Relaxed point defects in Li2BeSi2Te2Se4 (Fdd2)

Each is one defect in a periodic cell, named by the atoms that it adds and removes. Nearby atoms may have rearranged, and its site needn't be the most stable one. Unless it was free, the lattice is the bulk crystal's, which may come from another functional.

Te in place of one Si atom (Be6Li12Se24Si11Te13, charge +2), loosely relaxed in r2SCAN:
66
Lattice="0 0 -10.0993 0 12.6199 -5.0496 12.6853 0 -5.0496" pbc="T T T"
Li 10.914 10.564 -17.715
Se 10.872 8.19 -16.695
Se 6.54 12.433 -16.549
Be 8.494 12.549 -15.508
Li 12.269 4.295 -15.252
Si 8.375 4.54 -15.169
Li 8.796 8.375 -15.179
Te 8.403 2.156 -14.272
Se 4.805 6.404 -14.26
Te 4.311 10.478 -14.264
Se 12.409 1.903 -14.198
Se 0.3 10.69 -14.192
Se 8.733 10.74 -14.161
Se 8.502 6.254 -13.733
Si 10.541 1.986 -12.889
Si 2.158 10.599 -12.87
Si 10.632 10.634 -12.873
Li 6.041 2.011 -12.692
Be 6.557 6.332 -12.712
Li 6.699 10.539 -12.625
Te 2.067 4.316 -11.897
Te 10.577 4.252 -11.763
Se 6.09 4.372 -11.654
Te 2.222 8.336 -11.727
Te 10.606 8.395 -11.701
Se 10.423 0.2 -11.521
Se 6.529 8.209 -11.536
Se 2.28 12.411 -11.541
Se 10.813 12.414 -11.499
Si 4.146 4.254 -10.443
Be 4.145 12.604 -10.376
Si 12.636 4.275 -10.317
Si 0.071 8.227 -10.343
Si 8.476 8.308 -10.324
Li 8.235 4.318 -10.206
Li 4.561 8.249 -9.875
Te 4.071 1.826 -9.548
Se 8.389 1.866 -9.255
Te 8.508 10.614 -9.278
Te 12.593 1.993 -9.2
Te 0.071 10.512 -9.212
Se 4.471 10.747 -9.135
Se 0.188 6.447 -8.965
Se 8.609 6.522 -8.955
Se 4.068 5.889 -8.908
Se 12.465 6.049 -8.931
Be 2.111 6.191 -7.864
Si 6.391 10.723 -7.89
Te 6.319 2.16 -7.795
Be 10.529 6.328 -7.839
Li 1.788 2.031 -7.623
Li 10.252 2.057 -7.451
Li 2.441 10.599 -7.51
Te 6.424 8.421 -6.861
Se 10.093 4.489 -6.581
Se 2.404 8.115 -6.629
Se 1.871 4.371 -6.511
Se 6.154 0.117 -6.32
Te 5.964 4.802 -6.032
Si 4.333 8.326 -5.464
Be 0.002 12.607 -5.261
Li 0.331 8.275 -5.044
Li 3.372 4.281 -4.496
Se 3.919 1.844 -4.048
Si 2.032 1.973 -2.787
Se 1.996 0.306 -1.243

Te in place of one Si atom (Be6Li12Se24Si11Te13, charge +1, atomic moments summing to 0.7 μB), loosely relaxed in r2SCAN:
66
Lattice="0 0 -10.0993 0 12.6199 -5.0496 12.6853 0 -5.0496" pbc="T T T"
Li 10.894 10.521 -17.747
Se 10.851 8.176 -16.692
Se 6.579 12.437 -16.526
Be 8.567 12.578 -15.521
Li 12.31 4.296 -15.233
Li 8.771 8.366 -15.171
Te 8.428 2.124 -14.266
Te 4.264 10.558 -14.285
Se 12.453 1.898 -14.22
Se 0.283 10.705 -14.182
Se 8.736 10.753 -14.171
Se 4.58 6.524 -14.084
Se 8.422 6.218 -13.804
Si 10.583 1.959 -12.916
Si 2.148 10.623 -12.866
Si 10.609 10.637 -12.857
Be 6.446 6.376 -12.809
Li 6.05 2.026 -12.658
Li 6.654 10.539 -12.682
Te 2.074 4.282 -11.867
Te 10.606 4.233 -11.8
Se 6.077 4.426 -11.671
Te 2.18 8.355 -11.732
Te 10.592 8.387 -11.7
Se 10.487 0.155 -11.576
Se 6.548 8.227 -11.562
Se 2.275 12.412 -11.503
Se 10.774 12.414 -11.478
Si 4.168 4.326 -10.417
Li 8.236 4.322 -10.256
Si 12.655 4.295 -10.329
Si 0.048 8.242 -10.338
Si 8.465 8.291 -10.314
Be 4.151 12.565 -10.331
Li 4.535 8.301 -9.967
Te 4.079 1.966 -9.458
Se 8.507 1.901 -9.337
Te 12.628 2.01 -9.217
Te 0.044 10.518 -9.203
Te 8.482 10.567 -9.219
Se 4.448 10.718 -9.054
Se 0.19 6.464 -8.959
Se 8.596 6.499 -8.953
Se 4.062 5.999 -8.927
Se 12.467 6.067 -8.946
Te 6.391 2.09 -7.758
Be 2.117 6.243 -7.846
Be 10.527 6.305 -7.848
Si 6.375 10.684 -7.817
Li 1.808 2.037 -7.602
Li 10.307 2.055 -7.511
Li 2.388 10.567 -7.504
Te 6.376 8.4 -6.75
Se 10.17 4.468 -6.577
Se 2.374 8.141 -6.591
Se 1.889 4.395 -6.521
Se 6.142 0.019 -6.26
Te 6.072 4.632 -6.17
Si 4.274 8.317 -5.347
Be 0.001 12.603 -5.301
Si 8.386 4.479 -5.134
Li 0.316 8.299 -5.035
Li 3.508 4.291 -4.568
Se 3.945 1.831 -4.037
Si 2.056 1.945 -2.778
Se 1.96 0.233 -1.308

Li in place of one Se atom (Be6Li13Se23Si12Te12, charge +1), loosely relaxed in r2SCAN:
66
Lattice="0 0 -10.0993 0 12.6199 -5.0496 12.6853 0 -5.0496" pbc="T T T"
Li 10.781 10.561 -17.637
Se 10.787 8.188 -16.679
Se 6.554 12.484 -16.589
Si 12.666 8.268 -15.381
Li 12.441 4.274 -15.266
Li 8.74 8.328 -15.137
Te 4.144 10.604 -14.333
Te 12.623 10.578 -14.285
Se 0.21 10.677 -14.165
Se 8.66 10.746 -14.169
Se 12.426 1.854 -14.114
Se 8.256 6.104 -13.997
Se 4.373 6.559 -13.989
Be 6.32 6.324 -12.9
Si 10.525 10.632 -12.853
Si 10.52 2.004 -12.814
Li 6.153 2.165 -12.781
Si 2.089 10.68 -12.811
Li 6.588 10.576 -12.687
Te 2.124 4.215 -11.829
Te 10.554 4.251 -11.678
Te 2.102 8.384 -11.74
Te 10.54 8.379 -11.735
Se 6.079 4.461 -11.623
Se 6.543 8.212 -11.635
Se 10.379 0.206 -11.464
Se 10.721 12.472 -11.535
Li 4.011 0.185 -11.357
Se 2.263 12.43 -11.425
Si 4.161 4.38 -10.372
Be 8.464 0.033 -10.335
Si 12.683 4.296 -10.264
Si 8.42 8.28 -10.331
Li 8.122 4.303 -10.092
Li 4.49 8.374 -10.071
Be 12.19 12.514 -9.975
Te 4.122 2.103 -9.192
Te 8.424 10.563 -9.234
Se 8.161 1.899 -9.12
Se 4.022 6.125 -8.951
Se 0.137 6.495 -8.958
Se 4.401 10.816 -9.016
Se 12.48 6.111 -8.931
Se 8.59 6.527 -8.937
Be 2.08 6.27 -7.869
Be 10.543 6.315 -7.856
Si 6.286 1.954 -7.817
Si 6.341 10.654 -7.813
Li 10.303 2.113 -7.678
Li 2.25 10.335 -7.732
Li 1.758 2.045 -7.461
Te 6.295 4.225 -6.686
Te 6.324 8.402 -6.684
Se 1.849 4.428 -6.562
Se 10.304 4.445 -6.601
Se 2.299 8.14 -6.574
Se 6.146 0.163 -6.469
Be 4.243 0.063 -5.305
Si 8.424 4.353 -5.309
Si 4.197 8.282 -5.314
Li 0.236 8.278 -5.063
Li 3.876 4.283 -4.984
Te 8.473 2.067 -4.212
Se 4.042 1.905 -4.075
Te 0.059 2.026 -4.09
Si 2.196 1.749 -2.585

Li in place of one Se atom (Be6Li13Se23Si12Te12, charge +3), relaxed in r2SCAN:
66
Lattice="0 0 -10.0993 0 12.6199 -5.0496 12.6853 0 -5.0496" pbc="T T T"
Li 10.84 10.499 -17.814
Se 10.754 8.225 -16.645
Se 6.536 12.4 -16.556
Be 8.552 12.061 -15.954
Si 12.679 8.331 -15.409
Li 12.261 4.464 -14.963
Li 8.718 8.339 -15.048
Te 4.211 10.594 -14.276
Se 12.381 1.903 -14.231
Se 0.23 10.747 -14.198
Se 8.667 10.881 -14.105
Se 8.232 6.057 -13.953
Se 4.359 6.512 -14
Si 10.498 1.999 -12.924
Be 6.265 6.265 -12.902
Si 10.628 10.564 -12.866
Si 2.103 10.664 -12.874
Li 6.032 2.012 -12.678
Li 6.503 10.565 -12.615
Te 10.528 4.231 -11.754
Te 1.992 4.307 -11.753
Te 2.076 8.378 -11.792
Se 6.548 8.158 -11.658
Te 10.527 8.33 -11.743
Se 5.966 4.354 -11.648
Se 10.465 0.184 -11.502
Se 2.228 12.43 -11.475
Se 10.707 12.396 -11.506
Li 8.113 4.734 -10.47
Be 12.681 12.582 -10.377
Si 4.096 4.377 -10.335
Si 12.639 4.414 -10.34
Si 8.407 8.305 -10.343
Be 4.105 12.578 -10.301
Li 4.447 8.33 -10.161
Te 8.37 10.609 -9.284
Te 4.059 2.032 -9.238
Te 0.02 10.607 -9.221
Se 4.387 10.708 -9.105
Li 10.281 0.608 -8.906
Se 4.041 6.115 -8.927
Se 12.474 6.151 -8.943
Se 0.167 6.625 -8.903
Se 8.603 6.568 -8.923
Be 2.107 6.369 -7.835
Be 10.551 6.368 -7.834
Si 6.28 10.606 -7.846
Li 1.658 2.048 -7.5
Li 2.374 10.584 -7.522
Si 5.648 2.155 -7.384
Te 6.404 4.402 -6.835
Te 6.35 8.381 -6.656
Li 11.529 2.262 -6.648
Se 1.811 4.466 -6.604
Se 10.29 4.461 -6.594
Se 2.357 8.212 -6.57
Se 6.12 0.304 -6.328
Si 4.225 8.299 -5.269
Si 8.46 4.313 -5.248
Li 0.303 8.355 -5.07
Li 3.836 4.325 -5.042
Te 8.392 2.002 -4.207
Te 0.026 2.114 -4.2
Se 3.954 1.888 -4.058
Si 2.104 2.014 -2.742
Se 1.923 0.24 -1.378

Li in place of one Se atom (Be6Li13Se23Si12Te12, charge -1), relaxed in r2SCAN:
66
Lattice="0 0 -10.0993 0 12.6199 -5.0496 12.6853 0 -5.0496" pbc="T T T"
Li 10.746 10.648 -17.553
Se 10.809 8.231 -16.636
Se 6.417 12.502 -16.516
Li 12.656 4.022 -15.419
Be 8.38 12.596 -15.392
Si 12.682 8.245 -15.343
Li 8.677 8.308 -15.233
Te 4.049 10.623 -14.354
Te 12.605 10.537 -14.234
Se 8.595 10.649 -14.177
Te 8.767 2.122 -14.141
Se 0.116 10.567 -14.11
Se 8.302 6.14 -14.021
Se 4.416 6.563 -14.015
Li 6.224 2.111 -12.863
Be 6.389 6.296 -12.882
Si 10.455 10.57 -12.858
Si 2.019 10.658 -12.8
Li 6.526 10.531 -12.717
Si 10.914 2.102 -12.55
Te 2.331 4.279 -11.955
Te 10.504 8.311 -11.736
Te 2.142 8.396 -11.664
Se 6.222 4.442 -11.568
Se 6.545 8.19 -11.59
Se 10.629 12.366 -11.525
Se 2.245 12.474 -11.513
Se 10.276 0.19 -11.357
Te 10.353 4.332 -11.333
Li 2.749 0.478 -10.624
Si 4.264 4.373 -10.375
Si 8.422 8.33 -10.272
Si 12.595 4.396 -10.222
Be 12.34 12.375 -10.187
Se 0.597 1.544 -9.954
Li 4.526 8.372 -10.013
Li 8.051 4.325 -9.737
Te 8.423 10.632 -9.188
Se 8.234 1.827 -9.069
Se 4.415 10.837 -9.114
Te 4.177 2.222 -9.017
Se 0.132 6.41 -9.007
Se 4.03 6.114 -8.934
Se 12.586 6.188 -8.824
Se 8.615 6.642 -8.802
Be 2.053 6.211 -7.885
Si 6.38 1.932 -7.787
Be 10.621 6.365 -7.799
Li 2.342 10.277 -7.822
Si 6.293 10.737 -7.804
Li 10.423 2.069 -7.621
Li 0.98 1.932 -7.513
Te 6.448 4.214 -6.679
Te 6.267 8.441 -6.732
Se 1.706 4.369 -6.634
Se 10.4 4.472 -6.586
Se 2.28 8.108 -6.593
Se 6.196 0.112 -6.481
Be 4.262 0.1 -5.4
Si 4.177 8.293 -5.324
Si 8.555 4.305 -5.234
Li 3.851 4.354 -5.2
Li 0.189 8.262 -5.118
Se 4.158 2.015 -4.326
Te 0.172 2.13 -4.06
Si 2.436 1.81 -2.747

Li in place of one Se atom (Be6Li13Se23Si12Te12, charge -3), loosely relaxed in r2SCAN:
66
Lattice="0 0 -10.0993 0 12.6199 -5.0496 12.6853 0 -5.0496" pbc="T T T"
Li 10.841 10.53 -17.835
Se 10.772 8.24 -16.645
Se 11.022 12.54 -16.35
Be 9.033 12.307 -15.686
Si 12.671 8.229 -15.355
Li 12.302 4.154 -15.181
Li 8.582 8.299 -15.199
Te 4.278 10.473 -14.35
Se 12.482 1.83 -14.161
Se 0.292 10.716 -14.239
Se 8.765 10.717 -14.142
Se 8.257 6.076 -13.88
Se 4.322 6.436 -13.887
Li 6.232 2.121 -12.884
Be 6.271 6.302 -12.873
Si 2.143 10.651 -12.891
Si 10.485 1.616 -12.832
Si 10.631 10.575 -12.824
Li 6.63 10.563 -12.69
Te 2.067 4.25 -11.802
Te 2.091 8.372 -11.744
Te 10.628 3.902 -11.563
Se 6.034 4.427 -11.589
Se 6.569 8.225 -11.58
Te 10.512 8.374 -11.606
Se 2.187 12.409 -11.505
Se 10.77 12.375 -11.483
Se 7.301 0.57 -11.299
Li 8.417 5.41 -11.25
Si 4.089 4.293 -10.29
Be 4.123 12.527 -10.305
Si 12.681 4.387 -10.23
Si 8.398 8.463 -10.181
Li 4.482 8.395 -10.089
Li 6.952 2.393 -9.755
Te 12.661 2.121 -9.091
Te 4.266 2.195 -9.07
Se 4.308 10.663 -9.108
Se 3.892 6.172 -9.047
Se 0.075 6.426 -8.952
Se 8.629 6.545 -9.005
Te 0.119 10.411 -9.048
Se 12.513 6.211 -8.891
Te 8.24 10.623 -8.924
Be 10.555 6.373 -7.851
Be 2.038 6.253 -7.837
Li 1.862 2.034 -7.693
Li 9.981 2.04 -7.366
Li 2.47 10.486 -7.444
Si 6.023 10.683 -7.389
Si 7.146 1.853 -7.164
Te 6.191 4.299 -6.912
Te 6.26 8.041 -6.769
Se 5.813 0.038 -6.654
Se 10.225 4.539 -6.615
Se 1.854 4.404 -6.537
Se 2.319 8.084 -6.529
Si 8.238 4.442 -5.411
Si 4.26 8.123 -5.292
Li 4 4.232 -5.112
Li 0.275 8.352 -5.073
Te 8.282 2.008 -4.779
Se 3.982 1.843 -4.051
Si 2.117 1.954 -2.725
Se 1.963 0.147 -1.403
Be 0.052 0.043 -0.275

Li in place of one Se atom (Be6Li13Se23Si12Te12, charge +2, atomic moments summing to 0.5 μB), loosely relaxed in r2SCAN:
66
Lattice="0 0 -10.0993 0 12.6199 -5.0496 12.6853 0 -5.0496" pbc="T T T"
Li 10.768 10.558 -17.621
Se 10.797 8.175 -16.683
Se 6.589 12.468 -16.581
Si 12.67 8.27 -15.383
Li 12.328 4.278 -15.177
Li 8.745 8.321 -15.139
Te 4.147 10.608 -14.341
Te 12.615 10.58 -14.287
Se 8.66 10.733 -14.156
Se 12.415 1.848 -14.109
Se 0.202 10.669 -14.15
Se 8.266 6.088 -13.997
Se 4.386 6.548 -13.978
Be 6.334 6.335 -12.899
Si 10.508 2 -12.813
Si 10.523 10.613 -12.842
Si 2.093 10.677 -12.822
Li 6.243 2.164 -12.701
Li 6.588 10.565 -12.678
Te 2.089 4.325 -11.747
Te 10.536 4.263 -11.7
Te 2.116 8.404 -11.719
Te 10.543 8.361 -11.729
Se 6.083 4.467 -11.627
Se 6.543 8.206 -11.628
Se 10.731 12.462 -11.535
Li 4.09 0.174 -11.425
Se 10.392 0.221 -11.436
Se 2.257 12.435 -11.435
Be 8.479 0.018 -10.309
Si 12.666 4.331 -10.316
Si 4.203 4.401 -10.347
Si 8.424 8.27 -10.332
Li 8.114 4.312 -10.063
Li 4.505 8.393 -10.06
Be 12.155 12.497 -9.941
Te 4.103 2.096 -9.232
Te 8.426 10.557 -9.245
Se 8.145 1.898 -9.12
Se 0.152 6.499 -8.955
Se 4.389 10.838 -8.98
Se 4.045 6.135 -8.933
Se 12.505 6.08 -8.909
Se 8.594 6.527 -8.924
Be 2.091 6.261 -7.868
Si 6.266 1.943 -7.828
Be 10.542 6.304 -7.848
Li 2.243 10.189 -7.802
Si 6.357 10.642 -7.809
Li 10.264 2.09 -7.651
Li 1.746 2.03 -7.491
Te 6.279 4.212 -6.691
Te 6.317 8.39 -6.683
Se 1.851 4.405 -6.58
Se 10.289 4.428 -6.607
Se 6.13 0.163 -6.461
Se 2.289 8.093 -6.539
Be 4.221 0.023 -5.332
Si 8.413 4.336 -5.306
Si 4.196 8.274 -5.302
Li 3.906 4.33 -5.037
Li 0.218 8.272 -5.043
Te 0.036 2.014 -4.177
Te 8.464 2.041 -4.221
Se 4.101 1.901 -4.036
Si 2.176 2.111 -2.811

Li in place of one Se atom (Be6Li13Se23Si12Te12, charge -2, atomic moments summing to 0.5 μB), relaxed in r2SCAN:
66
Lattice="0 0 -10.0993 0 12.6199 -5.0496 12.6853 0 -5.0496" pbc="T T T"
Li 10.779 10.458 -17.916
Se 10.735 8.187 -16.677
Se 10.883 12.612 -16.603
Be 8.994 12.401 -15.653
Si 12.653 8.238 -15.412
Li 12.392 4.252 -15.273
Li 8.579 8.339 -15.215
Se 12.458 1.888 -14.26
Te 4.257 10.505 -14.346
Se 0.264 10.724 -14.242
Se 8.796 10.733 -14.175
Se 8.278 6.105 -13.877
Se 4.332 6.451 -13.949
Si 10.59 1.804 -12.908
Be 6.258 6.306 -12.895
Si 2.128 10.663 -12.917
Li 6.642 10.567 -12.762
Si 10.639 10.562 -12.844
Li 6.153 2.032 -12.66
Te 2.085 4.252 -11.832
Te 2.047 8.355 -11.832
Te 10.611 3.993 -11.604
Se 6.009 4.431 -11.601
Se 6.58 8.214 -11.635
Te 10.542 8.366 -11.606
Se 5.921 12.614 -11.598
Se 2.2 12.427 -11.536
Se 10.777 12.369 -11.504
Li 8.332 5.451 -11.29
Se 7.24 0.728 -10.921
Si 4.087 4.306 -10.266
Be 4.105 12.477 -10.316
Li 4.446 8.319 -10.213
Si 8.395 8.407 -10.21
Li 6.938 2.704 -9.544
Te 0.068 10.472 -9.17
Se 4.249 10.574 -9.187
Te 4.243 2.23 -9.012
Se 3.951 6.172 -8.997
Se 0.104 6.466 -8.972
Se 8.58 6.485 -9.016
Te 8.232 10.589 -9.014
Se 12.463 6.136 -8.896
Be 10.499 6.304 -7.856
Be 2.064 6.29 -7.839
Li 1.834 2.062 -7.689
Li 10.068 1.994 -7.479
Li 2.392 10.483 -7.536
Si 5.976 10.757 -7.536
Si 7.37 1.68 -6.997
Te 6.239 8.195 -6.773
Te 6.308 4.086 -6.708
Se 10.251 4.454 -6.583
Se 1.862 4.412 -6.541
Se 2.283 8.114 -6.523
Be 0.034 12.616 -5.363
Si 8.364 4.352 -5.25
Si 4.235 8.179 -5.304
Si 0.015 4.343 -5.198
Li 3.981 4.177 -5.064
Li 0.276 8.326 -5.006
Te 8.381 1.933 -4.373
Te -0.001 2.063 -4.08
Se 3.998 1.779 -4.034
Si 2.136 1.925 -2.72
Se 1.967 0.135 -1.378

Li in place of one Te atom (Be6Li13Se24Si12Te11, charge +1), loosely relaxed in r2SCAN:
66
Lattice="0 0 -10.0993 0 12.6199 -5.0496 12.6853 0 -5.0496" pbc="T T T"
Li 10.874 10.588 -17.601
Se 10.783 8.175 -16.619
Se 6.443 12.585 -16.531
Si 12.655 8.239 -15.311
Li 12.411 4.228 -15.067
Li 8.701 8.469 -15.063
Te 12.6 10.538 -14.239
Se 12.455 1.802 -14.119
Se 0.234 10.639 -14.147
Se 8.31 6.147 -13.972
Se 4.404 6.474 -13.954
Te 4.267 10.35 -14.019
Se 8.57 10.908 -14.008
Si 10.539 1.925 -12.865
Be 6.365 6.345 -12.868
Li 6.189 2.169 -12.773
Si 2.052 10.534 -12.775
Si 10.52 10.694 -12.813
Li 6.686 10.895 -12.169
Te 10.685 4.233 -11.785
Te 10.534 8.415 -11.721
Se 6.285 4.442 -11.603
Se 6.595 8.229 -11.6
Te 2.09 8.283 -11.634
Se 10.853 12.459 -11.457
Se 10.329 0.222 -11.403
Se 2.048 12.291 -11.354
Te 2.468 3.942 -11.231
Be 8.375 0.149 -10.307
Li 8.409 4.414 -10.257
Si 8.455 8.298 -10.285
Li 4.282 0.234 -9.995
Si 4.726 4.113 -9.962
Li 4.561 8.308 -10.04
Se 4.561 10.888 -9.333
Se 8.139 2.126 -9.19
Te 8.451 10.639 -9.215
Se 4.148 6.031 -8.875
Se 12.6 6.096 -8.885
Se 0.191 6.467 -8.887
Se 8.668 6.535 -8.909
Si 6.077 2.675 -8.318
Be 2.164 6.248 -7.843
Be 10.619 6.329 -7.822
Li 2.431 10.533 -7.81
Si 6.299 10.777 -7.841
Se 5.165 0.754 -7.509
Li 10.094 2.054 -7.473
Li 1.405 1.942 -7.153
Te 6.341 8.496 -6.708
Se 1.934 4.392 -6.551
Se 10.374 4.454 -6.564
Te 6.324 4.555 -6.618
Se 2.392 8.176 -6.628
Be 4.033 0.204 -5.5
Si 8.479 4.406 -5.298
Si 4.234 8.211 -5.282
Be 0.086 12.536 -5.266
Si 0.069 4.326 -5.219
Li 0.293 8.282 -5.123
Li 3.968 4.3 -5.042
Te 8.468 2.088 -4.277
Se 4.034 1.927 -4.082
Te 0.079 2.088 -4
Si 2.248 1.931 -2.64
Se 2.082 0.054 -1.343

Li in place of one Te atom (Be6Li13Se24Si12Te11, charge +3), loosely relaxed in r2SCAN:
66
Lattice="0 0 -10.0993 0 12.6199 -5.0496 12.6853 0 -5.0496" pbc="T T T"
Li 10.856 10.571 -17.821
Se 10.817 8.251 -16.711
Se 6.595 12.576 -16.479
Si 12.666 8.355 -15.38
Be 8.529 12.605 -15.251
Li 8.773 8.426 -15.158
Li 12.104 4.367 -14.776
Te 12.648 10.627 -14.25
Se 12.401 1.866 -14.175
Se 0.321 10.729 -14.191
Te 4.323 10.385 -14.052
Se 4.43 6.451 -14.043
Se 8.665 10.747 -14.038
Se 8.321 6.203 -13.932
Si 10.517 1.864 -12.908
Be 6.354 6.377 -12.934
Li 6.09 2.079 -12.77
Si 2.122 10.613 -12.806
Si 10.587 10.647 -12.795
Li 6.847 10.624 -12.233
Te 10.45 4.161 -11.787
Te 2.114 8.351 -11.69
Te 10.566 8.381 -11.666
Te 1.932 4.203 -11.585
Se 6.07 4.402 -11.598
Se 6.538 8.159 -11.559
Se 10.364 0.13 -11.514
Se 2.261 12.399 -11.443
Se 10.817 12.432 -11.423
Si 4.105 4.802 -10.651
Li 4.312 0.094 -10.381
Si 12.63 4.338 -10.396
Si 8.439 8.298 -10.296
Li 4.499 8.504 -10.025
Li 8.067 4.297 -9.831
Te 8.374 10.65 -9.269
Se 12.531 6.074 -8.979
Se 4.433 10.881 -9.02
Se 8.474 1.864 -8.896
Se 4.061 6.127 -8.913
Se 0.128 6.611 -8.909
Se 8.645 6.566 -8.88
Be 2.042 6.368 -7.859
Be 10.608 6.371 -7.848
Si 6.329 10.748 -7.762
Li 2.296 10.578 -7.594
Li 10.589 2.11 -7.469
Li 1.411 1.956 -7.255
Se 5.672 0.293 -6.956
Si 7.185 1.874 -7.043
Te 6.377 4.24 -6.786
Se 1.808 4.433 -6.683
Te 6.366 8.452 -6.686
Se 2.362 8.205 -6.577
Se 10.364 4.533 -6.54
Be 4.17 0.074 -5.273
Si 8.443 4.56 -5.332
Si 4.245 8.242 -5.302
Be 0.053 12.601 -5.289
Li 3.903 4.327 -5.207
Li 0.3 8.328 -5.04
Te 8.355 2.165 -4.413
Te 0.04 2.035 -4.236
Se 4.02 1.998 -4.107
Si 2.151 2.014 -2.824
Se 2.028 0.281 -1.352

Li in place of one Te atom (Be6Li13Se24Si12Te11, charge -1), relaxed in r2SCAN:
66
Lattice="0 0 -10.0993 0 12.6199 -5.0496 12.6853 0 -5.0496" pbc="T T T"
Li 10.877 10.609 -17.692
Se 10.828 8.237 -16.665
Se 6.509 12.533 -16.493
Li 12.469 4.318 -15.27
Li 8.778 8.364 -15.095
Te 4.277 10.515 -14.213
Se 12.465 1.958 -14.107
Se 8.245 6.098 -14.058
Se 0.291 10.779 -14.146
Se 8.736 10.783 -14.134
Se 4.399 6.506 -13.988
Si 10.529 2.03 -12.87
Be 6.345 6.255 -12.881
Li 6.159 2.159 -12.756
Si 2.16 10.65 -12.832
Si 10.61 10.707 -12.828
Li 6.695 10.614 -12.517
Te 2.102 4.365 -11.881
Te 10.489 4.272 -11.68
Te 2.152 8.4 -11.672
Te 10.567 8.443 -11.693
Se 6.071 4.428 -11.622
Se 6.589 8.188 -11.619
Se 10.385 0.219 -11.527
Se 2.449 12.468 -11.549
Se 10.847 12.481 -11.448
Be 8.486 0.084 -10.338
Si 4.154 4.011 -10.257
Si 12.637 4.4 -10.321
Si 0.016 8.289 -10.298
Si 8.441 8.298 -10.292
Be 4.346 12.583 -10.34
Li 7.984 4.205 -9.965
Li 4.585 8.259 -9.963
Li 4.214 1.355 -9.824
Te 12.68 2.076 -9.26
Te 0.05 10.578 -9.173
Te 8.457 10.57 -9.153
Se 8.226 1.83 -9.037
Se 3.973 6.005 -9.013
Se 12.473 6.184 -8.958
Se 4.439 10.738 -9.02
Se 0.131 6.518 -8.92
Se 8.623 6.516 -8.942
Si 6.085 1.716 -7.977
Be 2.124 6.293 -7.892
Be 10.551 6.34 -7.84
Si 6.326 10.712 -7.743
Li 10.249 2.064 -7.577
Li 2.418 10.657 -7.433
Li 1.29 2 -7.025
Te 6.286 4.128 -6.847
Te 6.378 8.425 -6.662
Se 1.844 4.466 -6.553
Se 10.315 4.468 -6.6
Se 2.385 8.2 -6.597
Se 6.303 0.155 -6.247
Si 8.354 4.348 -5.392
Si 4.257 8.252 -5.286
Li 4.023 4.284 -5.122
Li 0.318 8.385 -5.08
Te 8.48 2.075 -4.254
Se 3.997 1.889 -4.076
Si 2.119 2.084 -2.779
Se 2.078 0.364 -1.246
Be 0.085 0.078 -0.207

Li in place of one Te atom (Be6Li13Se24Si12Te11, charge -3), relaxed in r2SCAN:
66
Lattice="0 0 -10.0993 0 12.6199 -5.0496 12.6853 0 -5.0496" pbc="T T T"
Li 10.927 10.545 -17.696
Se 10.818 8.165 -16.639
Se 6.506 12.478 -16.506
Li 12.483 4.381 -15.236
Li 8.717 8.345 -15.167
Se 12.432 1.984 -14.158
Se 8.795 10.749 -14.175
Se 4.461 6.453 -14.061
Se 8.26 6.085 -14.019
Te 4.162 10.486 -14.008
Se 0.315 10.883 -14.042
Si 10.525 2.029 -12.898
Si 10.734 10.666 -12.934
Be 6.335 6.246 -12.846
Li 6.152 2.163 -12.583
Li 6.647 10.635 -12.611
Si 2.048 10.834 -12.353
Te 2.078 4.415 -11.893
Te 2.071 7.863 -11.86
Te 10.491 4.233 -11.658
Te 10.629 8.443 -11.673
Se 10.394 0.196 -11.587
Se 6.597 8.205 -11.642
Se 6.022 4.455 -11.52
Se 10.897 12.443 -11.537
Be 8.51 0.04 -10.386
Si 0.133 8.124 -10.393
Si 12.634 4.361 -10.293
Si 8.458 8.318 -10.327
Si 4.055 4.063 -10.154
Li 4.355 8.241 -10.176
Li 7.983 4.218 -9.947
Te 0.146 10.556 -9.387
Li 3.854 1.414 -9.297
Se 4.401 10.813 -9.18
Se 8.316 1.821 -9.107
Te 8.449 10.558 -9.138
Se 12.389 6.155 -8.991
Se 8.591 6.537 -8.955
Se 3.961 6.053 -8.898
Se 0.073 6.524 -8.789
Si 6.179 1.725 -8.047
Be 2.087 6.342 -7.817
Be 10.508 6.329 -7.826
Si 6.258 10.717 -7.822
Li 10.304 2.032 -7.608
Li 2.4 10.639 -7.532
Se 2.898 0.502 -7.043
Li 1.086 2.051 -6.942
Te 6.347 4.114 -6.85
Te 6.29 8.446 -6.696
Se 10.311 4.438 -6.597
Se 1.834 4.477 -6.515
Se 2.337 8.236 -6.496
Se 6.441 0.205 -6.288
Be 4.41 0.183 -5.433
Si 8.369 4.334 -5.357
Si 4.227 8.337 -5.184
Li 4.026 4.233 -5.147
Li 0.426 8.492 -4.803
Te 0.065 2.032 -4.182
Te 8.437 2.058 -4.213
Se 4.091 1.932 -3.977
Si 2.192 2.066 -2.694
Se 2.104 0.302 -1.224
Be 0.101 0.026 -0.203
